Relaxed surfaces of Ti3ZnAu2Al6 (P4/mmm)

Miller indices refer to the conventional cell with roughly a = 4.0 Å, c = 11.5 Å. A slab's termination, or an adsorbate's site, needn't be the most stable one. Unless it was free, the lattice is the bulk crystal's, which may come from another functional.

A (113) slab (24 Al, 8 Au, 12 Ti and 4 Zn atoms), relaxed in RPBE:
48
Lattice="5.7745 0 0 2.8872 14.5484 0 0 0 21.7069" pbc="T T F"
Al 1.398 3.772 7.203
Al 4.376 3.772 7.203
Al 4.312 8.676 7.247
Al 7.236 8.676 7.247
Zn 5.774 11.078 7.233
Al 4.363 13.482 7.232
Al 7.186 13.482 7.232
Au 5.774 1.353 7.274
Au 2.887 6.271 7.309
Ti 5.774 6.262 7.441
Ti 2.887 1.401 7.546
Ti 2.887 11.099 7.618
Ti 2.887 4.581 9.533
Ti 2.887 14.316 9.615
Al 1.429 2.196 9.733
Al 4.346 2.196 9.733
Au 5.774 4.571 9.68
Al 1.445 7.021 9.663
Al 4.33 7.021 9.663
Zn 2.887 9.387 9.699
Ti 5.774 9.431 9.744
Au 5.774 14.218 9.692
Al 4.36 11.869 9.766
Al 7.189 11.869 9.766
Al 1.473 5.195 11.941
Al 4.301 5.195 11.941
Al 1.429 0.32 11.974
Al 4.346 0.32 11.974
Au 2.887 2.846 12.015
Ti 2.887 7.633 11.963
Zn 5.774 7.677 12.008
Al 4.332 10.043 12.044
Al 7.217 10.043 12.044
Au 2.887 12.493 12.027
Ti 5.774 2.748 12.092
Ti 5.774 12.483 12.174
Ti 5.774 5.965 14.089
Ti 2.887 1.114 14.161
Ti 2.887 10.802 14.266
Au 5.774 1.162 14.433
Au 5.774 10.793 14.398
Al 1.476 3.582 14.474
Al 4.299 3.582 14.474
Zn 2.887 5.986 14.474
Al 4.349 8.388 14.46
Al 7.2 8.388 14.46
Al 4.285 13.292 14.503
Al 7.264 13.292 14.503

A (113) slab with H added as an adsorbate (48 Al, 16 Au, 1 H, 24 Ti and 8 Zn atoms), relaxed in RPBE with the first 48 atoms held:
97
Lattice="11.5489 0 0 2.8872 14.5484 0 0 0 21.7069" pbc="T T F"
Au 5.774 1.353 6.024
Au 11.549 1.353 6.024
Al 1.398 3.772 5.953
Al 4.376 3.772 5.953
Al 7.172 3.772 5.953
Al 10.151 3.772 5.953
Al 4.312 8.676 5.997
Al 7.236 8.676 5.997
Al 10.087 8.676 5.997
Al 13.011 8.676 5.997
Zn 5.774 11.078 5.983
Zn 11.549 11.078 5.983
Al 4.363 13.482 5.982
Al 7.186 13.482 5.982
Al 10.137 13.482 5.982
Al 12.961 13.482 5.982
Au 2.887 6.271 6.059
Au 8.662 6.271 6.059
Ti 5.774 6.262 6.191
Ti 11.549 6.262 6.191
Ti 2.887 1.401 6.296
Ti 8.662 1.401 6.296
Ti 2.887 11.099 6.368
Ti 8.662 11.099 6.368
Ti 2.887 4.581 8.283
Ti 8.662 4.581 8.283
Au 5.774 4.571 8.43
Au 11.549 4.571 8.43
Al 1.445 7.021 8.413
Al 4.33 7.021 8.413
Al 7.219 7.021 8.413
Al 10.104 7.021 8.413
Zn 2.887 9.387 8.449
Zn 8.662 9.387 8.449
Au 5.774 14.218 8.442
Au 11.549 14.218 8.442
Ti 2.887 14.316 8.365
Ti 8.662 14.316 8.365
Al 1.429 2.196 8.483
Al 4.346 2.196 8.483
Al 7.203 2.196 8.483
Al 10.12 2.196 8.483
Ti 5.774 9.431 8.494
Ti 11.549 9.431 8.494
Al 4.36 11.869 8.516
Al 7.189 11.869 8.516
Al 10.135 11.869 8.516
Al 12.963 11.869 8.516
Al 7.203 0.324 10.727
Al 10.119 0.323 10.727
Al 1.472 5.193 10.693
Al 4.299 5.195 10.694
Al 7.247 5.205 10.694
Al 10.074 5.204 10.695
Ti 2.888 7.633 10.715
Ti 8.66 7.641 10.714
Al 1.432 0.333 10.752
Al 4.342 0.334 10.751
Au 2.887 2.834 10.772
Ti 5.781 2.757 10.83
Ti 11.54 2.755 10.829
Au 8.662 2.856 10.761
Zn 5.774 7.686 10.76
Zn 11.549 7.681 10.761
Al 10.105 10.046 10.798
Al 12.993 10.044 10.799
Al 4.335 10.054 10.8
Al 7.214 10.055 10.8
Au 2.877 12.487 10.762
Au 8.672 12.49 10.763
Ti 5.775 12.504 10.918
Ti 11.549 12.486 10.92
Ti 5.771 5.967 12.844
Ti 11.552 5.964 12.845
Ti 8.662 1.114 12.915
Ti 2.888 1.052 12.998
Ti 2.889 10.813 13.028
Ti 8.662 10.812 13.027
Au 5.775 10.838 13.145
Au 11.549 10.794 13.145
Au 5.799 1.174 13.178
Au 11.524 1.173 13.179
Al 1.47 3.561 13.201
Al 4.303 3.563 13.201
Al 7.255 3.587 13.219
Al 10.067 3.585 13.219
Zn 2.89 5.975 13.218
Zn 8.66 5.994 13.23
Al 4.352 8.397 13.214
Al 7.195 8.398 13.214
Al 10.124 8.391 13.217
Al 12.976 8.391 13.216
Al 4.248 13.295 13.23
Al 7.303 13.294 13.232
Al 10.078 13.291 13.264
Al 13.02 13.291 13.266
H 5.771 14.108 14.16

A (113) slab with H added as an adsorbate (48 Al, 16 Au, 1 H, 24 Ti and 8 Zn atoms), relaxed in RPBE with the first 48 atoms held:
97
Lattice="11.5489 0 0 2.8872 14.5484 0 0 0 21.7069" pbc="T T F"
Au 5.774 1.353 6.024
Au 11.549 1.353 6.024
Al 1.398 3.772 5.953
Al 4.376 3.772 5.953
Al 7.172 3.772 5.953
Al 10.151 3.772 5.953
Al 4.312 8.676 5.997
Al 7.236 8.676 5.997
Al 10.087 8.676 5.997
Al 13.011 8.676 5.997
Zn 5.774 11.078 5.983
Zn 11.549 11.078 5.983
Al 4.363 13.482 5.982
Al 7.186 13.482 5.982
Al 10.137 13.482 5.982
Al 12.961 13.482 5.982
Au 2.887 6.271 6.059
Au 8.662 6.271 6.059
Ti 5.774 6.262 6.191
Ti 11.549 6.262 6.191
Ti 2.887 1.401 6.296
Ti 8.662 1.401 6.296
Ti 2.887 11.099 6.368
Ti 8.662 11.099 6.368
Ti 2.887 4.581 8.283
Ti 8.662 4.581 8.283
Au 5.774 4.571 8.43
Au 11.549 4.571 8.43
Al 1.445 7.021 8.413
Al 4.33 7.021 8.413
Al 7.219 7.021 8.413
Al 10.104 7.021 8.413
Zn 2.887 9.387 8.449
Zn 8.662 9.387 8.449
Au 5.774 14.218 8.442
Au 11.549 14.218 8.442
Ti 2.887 14.316 8.365
Ti 8.662 14.316 8.365
Al 1.429 2.196 8.483
Al 4.346 2.196 8.483
Al 7.203 2.196 8.483
Al 10.12 2.196 8.483
Ti 5.774 9.431 8.494
Ti 11.549 9.431 8.494
Al 4.36 11.869 8.516
Al 7.189 11.869 8.516
Al 10.135 11.869 8.516
Al 12.963 11.869 8.516
Al 1.425 0.332 10.728
Al 4.346 0.32 10.725
Al 7.199 0.323 10.72
Al 10.121 0.331 10.726
Au 2.894 2.836 10.745
Al 1.484 5.193 10.687
Al 4.309 5.193 10.682
Al 7.25 5.196 10.693
Al 10.08 5.209 10.696
Ti 2.881 7.632 10.723
Ti 8.654 7.642 10.713
Ti 5.77 2.751 10.844
Au 8.663 2.854 10.763
Zn 5.773 7.684 10.76
Zn 11.548 7.669 10.762
Al 4.332 10.049 10.792
Al 10.108 10.044 10.794
Al 12.992 10.046 10.791
Al 7.216 10.051 10.797
Au 2.886 12.501 10.777
Au 8.663 12.493 10.776
Ti 11.545 2.77 10.857
Ti 5.772 12.493 10.923
Ti 11.549 12.494 10.929
Ti 5.776 5.967 12.844
Ti 2.895 1.11 12.914
Ti 8.647 1.101 12.907
Ti 11.581 5.934 12.865
Ti 2.89 10.812 13.011
Ti 8.668 10.798 13.02
Au 5.786 10.808 13.15
Au 11.551 10.793 13.146
Au 5.775 1.166 13.183
Au 11.527 1.153 13.202
Al 1.45 3.47 13.197
Al 4.293 3.581 13.218
Al 7.234 3.575 13.23
Al 10.018 3.566 13.2
Zn 8.663 5.982 13.214
Zn 3.015 6.064 13.189
Al 4.379 8.431 13.23
Al 7.214 8.388 13.214
Al 10.134 8.383 13.203
Al 12.98 8.402 13.198
Al 4.28 13.299 13.253
Al 7.266 13.285 13.252
Al 10.051 13.287 13.254
Al 13.036 13.289 13.26
H 1.275 5.049 14.007
